Relaxed crystal structures

ZrTi2N4 (Pnma), relaxed in r2SCAN:
{"group": "Pnma", "cell": {"a": 9.808, "b": 2.989, "c": 10.115}, "sites": [["Zr", "4c", 0.1421, 0.25, 0.4116], ["Ti", "4c", 0.4051, 0.25, 0.5868], ["Ti", "4c", 0.3519, 0.25, 0.194], ["N", "4c", 0.0281, 0.25, 0.6184], ["N", "4c", 0.2758, 0.25, 0.763], ["N", "4c", 0.2465, 0.25, 0.0305], ["N", "4c", 0.4708, 0.25, 0.3868]]}

ZrTi2N4 (C2/m), relaxed in r2SCAN:
{"group": "I2/m", "cell": {"a": 5.242, "b": 3.073, "c": 10.604, "beta": 106.21}, "sites": [["Zr", "2a", 0, 0, 0], ["Ti", "4i", 0.5079, 0, 0.2356], ["N", "4i", 0.2576, 0, 0.3731], ["N", "4i", 0.8011, 0, 0.1564]]}

ZrTi2N4 (C2/c), relaxed in r2SCAN:
{"group": "C2/c", "cell": {"a": 10.992, "b": 6.001, "c": 5.242, "beta": 109.59}, "sites": [["Zr", "4e", 0, 0.1618, 0.25], ["Ti", "8f", 0.2569, 0.1103, 0.7629], ["N", "8f", 0.1352, 0.1092, 1.0209], ["N", "8f", 0.145, 0.6236, 0.9937]]}

ZrTi2N4 (C2/m), relaxed in r2SCAN:
{"group": "C2/m", "cell": {"a": 9.794, "b": 2.986, "c": 11.161, "beta": 116.91}, "sites": [["Zr", "4i", 0.3459, 0, 0.1709], ["Ti", "2a", 0, 0, 0], ["Ti", "2c", 0, 0, 0.5], ["Ti", "4i", 0.1877, 0, 0.3553], ["N", "4i", 0.0125, 0, 0.1881], ["N", "4i", 0.601, 0, 0.438], ["N", "4i", 0.8051, 0, 0.3162], ["N", "4i", 0.6612, 0, 0.0453]]}

ZrTi2N4 (P4122), relaxed in r2SCAN:
{"group": "P4_122", "cell": {"a": 6.167, "c": 8.673}, "sites": [["Zr", "4a", 0, 0.2621, 0], ["Ti", "4b", 0.5, 0.2661, 0], ["Ti", "4c", 0.2486, 0.2486, 0.375], ["N", "8d", 0.9835, 0.2598, 0.2528], ["N", "8d", 0.5038, 0.2621, 0.2386]]}

Ti3N4 (C2/m), relaxed in r2SCAN:
{"group": "I2/m", "cell": {"a": 5.238, "b": 2.973, "c": 9.968, "beta": 106.59}, "sites": [["Ti", "2a", 0, 0, 0], ["Ti", "4i", 0.5037, 0, 0.2304], ["N", "4i", 0.2659, 0, 0.3804], ["N", "4i", 0.8025, 0, 0.1494]]}
